Relaxed structures from a DFT study of the etch step *WO2 + *Cl → WO2Cl(g) (the W is an adatom, and takes Cl from the terrace) on W(110) with 3.5 Cl per nm² on its terrace

They can include metastable forms and reference structures, such as a clean host or a free molecule. Learned potentials proposed many of the starting structures, and made any amorphous part.

A slab (Cl4O2W65), relaxed in r2SCAN+rVV10 with the first 32 atoms held:
71
Lattice="10.9511 0 0 -3.6504 10.3248 0 0 0 22.5" pbc="T T F"
W 0.913 1.291 6
W 3.65 1.291 6
W 6.388 1.291 6
W 9.126 1.291 6
W 0 3.872 6
W 2.738 3.872 6
W 5.475 3.872 6
W 8.213 3.872 6
W -0.913 6.453 6
W 1.825 6.453 6
W 4.563 6.453 6
W 7.301 6.453 6
W -1.825 9.034 6
W 0.913 9.034 6
W 3.65 9.034 6
W 6.388 9.034 6
W 0 0 8.235
W 2.738 0 8.235
W 5.476 0 8.235
W 8.213 0 8.235
W -0.913 2.581 8.235
W 1.825 2.581 8.235
W 4.563 2.581 8.235
W 7.301 2.581 8.235
W -1.825 5.162 8.235
W 0.913 5.162 8.235
W 3.65 5.162 8.235
W 6.388 5.162 8.235
W -2.738 7.744 8.235
W 0 7.744 8.235
W 2.738 7.744 8.235
W 5.475 7.744 8.235
W 2.718 3.842 10.432
W 6.41 9.063 10.432
W 0.895 1.302 10.492
W 3.651 1.28 10.475
W 6.382 1.287 10.479
W 9.113 1.305 10.483
W -0.018 3.879 10.483
W 5.472 3.863 10.479
W 8.199 3.882 10.487
W -0.911 6.46 10.478
W 1.823 6.463 10.47
W 4.564 6.453 10.466
W 7.308 6.46 10.48
W -1.815 9.037 10.475
W 0.944 9.012 10.488
W 3.641 9.033 10.47
W 2.717 0.015 12.61
W 1.889 2.546 12.632
W 0.917 5.16 12.613
W 3.634 5.152 12.582
W 5.481 7.763 12.582
W -3.596 10.276 12.632
W 4.567 10.322 12.612
W 5.521 0.01 12.66
W 4.513 2.605 12.654
W 7.276 2.606 12.659
W 9.965 2.634 12.749
W 9.096 5.178 12.659
W 0.006 7.698 12.66
W 8.174 7.782 12.653
W 6.406 5.149 12.93
W 2.687 7.78 12.935
Cl 9.677 0.792 14.559
Cl 5.791 1.744 14.6
Cl 0.656 3.52 14.56
W 4.56 6.456 14.562
Cl -1.539 6.865 14.598
O 6.113 5.358 14.835
O 3.031 7.535 14.858

A slab (Cl4O2W65), relaxed in r2SCAN+rVV10 with the first 32 atoms held:
71
Lattice="10.9511 0 0 -3.6504 10.3248 0 0 0 22.5" pbc="T T F"
W 0.913 1.291 6
W 3.65 1.291 6
W 6.388 1.291 6
W 9.126 1.291 6
W 0 3.872 6
W 2.738 3.872 6
W 5.475 3.872 6
W 8.213 3.872 6
W -0.913 6.453 6
W 1.825 6.453 6
W 4.563 6.453 6
W 7.301 6.453 6
W -1.825 9.034 6
W 0.913 9.034 6
W 3.65 9.034 6
W 6.388 9.034 6
W 0 0 8.235
W 2.738 0 8.235
W 5.476 0 8.235
W 8.213 0 8.235
W -0.913 2.581 8.235
W 1.825 2.581 8.235
W 4.563 2.581 8.235
W 7.301 2.581 8.235
W -1.825 5.162 8.235
W 0.913 5.162 8.235
W 3.65 5.162 8.235
W 6.388 5.162 8.235
W -2.738 7.744 8.235
W 0 7.744 8.235
W 2.738 7.744 8.235
W 5.475 7.744 8.235
W 2.719 3.844 10.43
W 6.409 9.061 10.437
W 0.897 1.294 10.491
W 3.647 1.284 10.479
W 6.376 1.289 10.474
W 9.117 1.297 10.482
W -0.019 3.878 10.48
W 5.467 3.876 10.463
W 8.193 3.876 10.489
W -0.913 6.46 10.483
W 1.824 6.464 10.464
W 4.565 6.454 10.471
W 7.305 6.456 10.484
W -1.821 9.032 10.47
W 0.94 9.023 10.5
W 3.645 9.036 10.469
W 2.699 0.042 12.648
W 8.166 0.041 12.624
W 1.848 2.585 12.615
W 4.554 2.595 12.647
W 7.271 2.632 12.614
W 3.629 5.137 12.585
W 0.913 5.161 12.61
W 5.485 7.761 12.584
W -3.582 10.28 12.633
W 9.075 5.161 12.671
W 0.005 7.687 12.654
W 8.169 7.78 12.654
W 1.889 10.314 12.659
W 9.997 2.636 12.753
W 2.681 7.763 12.927
W 6.387 5.14 12.952
Cl 9.679 0.793 14.541
Cl 4.252 0.863 14.583
Cl 0.667 3.538 14.589
W 4.542 6.466 14.563
Cl -1.512 6.85 14.581
O 6.098 5.386 14.857
O 3.002 7.532 14.857

A slab (Cl4O2W65), relaxed in r2SCAN+rVV10 with the first 32 atoms held:
71
Lattice="10.9511 0 0 -3.6504 10.3248 0 0 0 22.5" pbc="T T F"
W 0.913 1.291 6
W 3.65 1.291 6
W 6.388 1.291 6
W 9.126 1.291 6
W 0 3.872 6
W 2.738 3.872 6
W 5.475 3.872 6
W 8.213 3.872 6
W -0.913 6.453 6
W 1.825 6.453 6
W 4.563 6.453 6
W 7.301 6.453 6
W -1.825 9.034 6
W 0.913 9.034 6
W 3.65 9.034 6
W 6.388 9.034 6
W 0 0 8.235
W 2.738 0 8.235
W 5.476 0 8.235
W 8.213 0 8.235
W -0.913 2.581 8.235
W 1.825 2.581 8.235
W 4.563 2.581 8.235
W 7.301 2.581 8.235
W -1.825 5.162 8.235
W 0.913 5.162 8.235
W 3.65 5.162 8.235
W 6.388 5.162 8.235
W -2.738 7.744 8.235
W 0 7.744 8.235
W 2.738 7.744 8.235
W 5.475 7.744 8.235
W 2.714 3.844 10.43
W 6.408 9.062 10.429
W 0.899 1.298 10.494
W 3.652 1.279 10.477
W 6.397 1.289 10.456
W 9.12 1.297 10.484
W -0.015 3.876 10.481
W 5.469 3.862 10.468
W 8.194 3.878 10.493
W -0.91 6.449 10.481
W 4.564 6.45 10.471
W 1.817 6.463 10.474
W 7.303 6.451 10.484
W -1.804 9.028 10.491
W 0.939 9.019 10.509
W 3.645 9.038 10.472
W 8.16 0.031 12.631
W 1.904 2.552 12.635
W 4.583 2.589 12.604
W 7.263 2.613 12.626
W 3.638 5.143 12.595
W 0.92 5.167 12.621
W 5.491 7.766 12.585
W 8.158 7.783 12.633
W -3.597 10.267 12.632
W 2.68 0.056 12.657
W 10 2.641 12.741
W 9.105 5.158 12.654
W 0.044 7.686 12.747
W 1.867 10.323 12.665
W 2.758 7.71 12.886
W 6.39 5.12 12.967
Cl 9.673 0.794 14.54
Cl 0.681 3.527 14.57
W 4.573 6.473 14.571
Cl -1.608 6.799 14.58
Cl 0.365 9.528 14.553
O 3.035 7.54 14.847
O 6.141 5.381 14.86

A slab (Cl3W64), relaxed in r2SCAN+rVV10 with the first 32 atoms held:
67
Lattice="10.9511 0 0 -3.6504 10.3248 0 0 0 22.5" pbc="T T F"
W 0.913 1.291 6
W 3.65 1.291 6
W 6.388 1.291 6
W 9.126 1.291 6
W 0 3.872 6
W 2.738 3.872 6
W 5.475 3.872 6
W 8.213 3.872 6
W -0.913 6.453 6
W 1.825 6.453 6
W 4.563 6.453 6
W 7.301 6.453 6
W -1.825 9.034 6
W 0.913 9.034 6
W 3.65 9.034 6
W 6.388 9.034 6
W 0 0 8.235
W 2.738 0 8.235
W 5.476 0 8.235
W 8.213 0 8.235
W -0.913 2.581 8.235
W 1.825 2.581 8.235
W 4.563 2.581 8.235
W 7.301 2.581 8.235
W -1.825 5.162 8.235
W 0.913 5.162 8.235
W 3.65 5.162 8.235
W 6.388 5.162 8.235
W -2.738 7.744 8.235
W 0 7.744 8.235
W 2.738 7.744 8.235
W 5.475 7.744 8.235
W 0.903 1.297 10.499
W 3.65 1.284 10.478
W 6.398 1.29 10.468
W 9.122 1.289 10.49
W 0 3.876 10.49
W 2.73 3.872 10.48
W 5.473 3.869 10.468
W 8.217 3.869 10.485
W -0.908 6.444 10.468
W 1.82 6.465 10.47
W 4.562 6.453 10.48
W 7.303 6.456 10.468
W -1.819 9.037 10.478
W 0.909 9.037 10.49
W 3.637 9.035 10.471
W 6.385 9.041 10.479
W 4.551 2.605 12.629
W 7.255 2.621 12.63
W 3.657 5.165 12.625
W 6.39 5.161 12.644
W 9.073 5.192 12.631
W 2.784 7.711 12.624
W 5.476 7.736 12.626
W 8.187 7.747 12.629
W 2.679 0.042 12.672
W 5.519 0.006 12.667
W 8.172 0.007 12.667
W 1.899 2.548 12.659
W 9.981 2.621 12.725
W 0.893 5.2 12.667
W 0.009 7.701 12.666
W -3.594 10.266 12.66
Cl 0.352 9.43 14.545
Cl 9.664 0.787 14.562
Cl 0.653 3.533 14.562

A slab (Cl4O2W65), relaxed in r2SCAN+rVV10 with the first 32 atoms held:
71
Lattice="10.9511 0 0 -3.6504 10.3248 0 0 0 22.5" pbc="T T F"
W 0.913 1.291 6
W 3.65 1.291 6
W 6.388 1.291 6
W 9.126 1.291 6
W 0 3.872 6
W 2.738 3.872 6
W 5.475 3.872 6
W 8.213 3.872 6
W -0.913 6.453 6
W 1.825 6.453 6
W 4.563 6.453 6
W 7.301 6.453 6
W -1.825 9.034 6
W 0.913 9.034 6
W 3.65 9.034 6
W 6.388 9.034 6
W 0 0 8.235
W 2.738 0 8.235
W 5.476 0 8.235
W 8.213 0 8.235
W -0.913 2.581 8.235
W 1.825 2.581 8.235
W 4.563 2.581 8.235
W 7.301 2.581 8.235
W -1.825 5.162 8.235
W 0.913 5.162 8.235
W 3.65 5.162 8.235
W 6.388 5.162 8.235
W -2.738 7.744 8.235
W 0 7.744 8.235
W 2.738 7.744 8.235
W 5.475 7.744 8.235
W 0.913 1.297 10.478
W 3.651 1.294 10.469
W 6.384 1.295 10.481
W 9.108 1.297 10.469
W 0.001 3.869 10.481
W 2.726 3.86 10.465
W 5.462 3.878 10.486
W 8.222 3.872 10.464
W -0.913 6.459 10.479
W 1.841 6.452 10.484
W 4.538 6.461 10.482
W 7.281 6.457 10.469
W -1.821 9.032 10.481
W 0.92 9.018 10.481
W 3.656 9.036 10.473
W 6.408 9.047 10.45
W 2.691 0.011 12.648
W 5.509 0.01 12.632
W 10.907 0.008 12.602
W 4.511 2.605 12.634
W 0.868 5.171 12.632
W 6.415 5.198 12.623
W 9.074 5.177 12.61
W 0.033 7.684 12.648
W 4.611 10.323 12.615
W 1.868 2.511 12.65
W 7.329 2.619 12.677
W 9.999 2.59 12.678
W 8.198 7.741 12.683
W 5.48 7.754 12.678
W 3.669 5.121 12.752
W 2.699 7.84 12.788
Cl 5.815 1.715 14.551
Cl 0.607 3.469 14.553
Cl -1.227 8.618 14.564
O 3.857 5.168 14.755
O 2.842 7.791 14.83
W 4.415 6.912 14.88
Cl 5.845 7.497 16.547

A slab (Cl4O2W65), relaxed in r2SCAN+rVV10 with the first 32 atoms held:
71
Lattice="10.9511 0 0 -3.6504 10.3248 0 0 0 22.5" pbc="T T F"
W 0.913 1.291 6
W 3.65 1.291 6
W 6.388 1.291 6
W 9.126 1.291 6
W 0 3.872 6
W 2.738 3.872 6
W 5.475 3.872 6
W 8.213 3.872 6
W -0.913 6.453 6
W 1.825 6.453 6
W 4.563 6.453 6
W 7.301 6.453 6
W -1.825 9.034 6
W 0.913 9.034 6
W 3.65 9.034 6
W 6.388 9.034 6
W 0 0 8.235
W 2.738 0 8.235
W 5.476 0 8.235
W 8.213 0 8.235
W -0.913 2.581 8.235
W 1.825 2.581 8.235
W 4.563 2.581 8.235
W 7.301 2.581 8.235
W -1.825 5.162 8.235
W 0.913 5.162 8.235
W 3.65 5.162 8.235
W 6.388 5.162 8.235
W -2.738 7.744 8.235
W 0 7.744 8.235
W 2.738 7.744 8.235
W 5.475 7.744 8.235
W 2.738 3.862 10.443
W 6.402 9.039 10.431
W 0.91 1.292 10.477
W 3.651 1.288 10.471
W 6.388 1.297 10.478
W 9.122 1.297 10.492
W -0.006 3.87 10.491
W 5.465 3.885 10.484
W 8.202 3.877 10.457
W 1.837 6.442 10.493
W -0.913 6.451 10.481
W 4.541 6.458 10.485
W 7.297 6.453 10.481
W -1.822 9.032 10.474
W 0.915 9.032 10.466
W 3.658 9.043 10.488
W 1.824 2.558 12.642
W 4.504 2.588 12.611
W 9.995 2.612 12.64
W 0.963 5.126 12.615
W 6.437 5.174 12.64
W 8.175 7.789 12.632
W -0.856 10.277 12.63
W 4.608 10.305 12.637
W 5.449 0.027 12.659
W 7.278 2.623 12.67
W 9.093 5.165 12.674
W -0.033 7.758 12.66
W 5.478 7.751 12.679
W 7.298 10.303 12.653
W 3.643 5.117 12.778
W 2.704 7.796 12.756
Cl -0.299 6.038 14.55
Cl 6.973 0.861 14.563
Cl 0.332 1.694 14.565
O 3.839 5.171 14.775
O 2.81 7.805 14.789
W 4.391 6.921 14.871
Cl 5.827 7.502 16.531

A slab (Cl4O2W65), relaxed in r2SCAN+rVV10 with the first 32 atoms held:
71
Lattice="10.9511 0 0 -3.6504 10.3248 0 0 0 22.5" pbc="T T F"
W 0.913 1.291 6
W 3.65 1.291 6
W 6.388 1.291 6
W 9.126 1.291 6
W 0 3.872 6
W 2.738 3.872 6
W 5.475 3.872 6
W 8.213 3.872 6
W -0.913 6.453 6
W 1.825 6.453 6
W 4.563 6.453 6
W 7.301 6.453 6
W -1.825 9.034 6
W 0.913 9.034 6
W 3.65 9.034 6
W 6.388 9.034 6
W 0 0 8.235
W 2.738 0 8.235
W 5.476 0 8.235
W 8.213 0 8.235
W -0.913 2.581 8.235
W 1.825 2.581 8.235
W 4.563 2.581 8.235
W 7.301 2.581 8.235
W -1.825 5.162 8.235
W 0.913 5.162 8.235
W 3.65 5.162 8.235
W 6.388 5.162 8.235
W -2.738 7.744 8.235
W 0 7.744 8.235
W 2.738 7.744 8.235
W 5.475 7.744 8.235
W 0.906 1.29 10.479
W 3.652 1.286 10.477
W 6.383 1.293 10.474
W 9.124 1.29 10.485
W -0.01 3.881 10.468
W 2.734 3.856 10.459
W 5.458 3.895 10.472
W 8.215 3.862 10.468
W 1.841 6.446 10.483
W -0.912 6.456 10.484
W 4.539 6.462 10.487
W 7.301 6.459 10.485
W -1.829 9.028 10.469
W 0.93 9.031 10.48
W 3.649 9.034 10.473
W 6.403 9.053 10.453
W 2.707 0.029 12.647
W 8.183 0.046 12.639
W 1.787 2.596 12.602
W 7.261 2.643 12.613
W 0.945 5.123 12.601
W 6.404 5.18 12.621
W 0.003 7.709 12.643
W 1.881 10.319 12.648
W 4.56 2.578 12.652
W 10.018 2.623 12.682
W 9.122 5.126 12.678
W 5.478 7.72 12.664
W 8.16 7.783 12.66
W -3.586 10.287 12.652
W 3.638 5.097 12.786
W 2.676 7.798 12.788
Cl 4.234 0.876 14.566
Cl 9.702 0.872 14.552
Cl -1.497 6.85 14.56
O 3.847 5.158 14.777
O 2.838 7.796 14.827
W 4.407 6.908 14.875
Cl 5.875 7.516 16.499
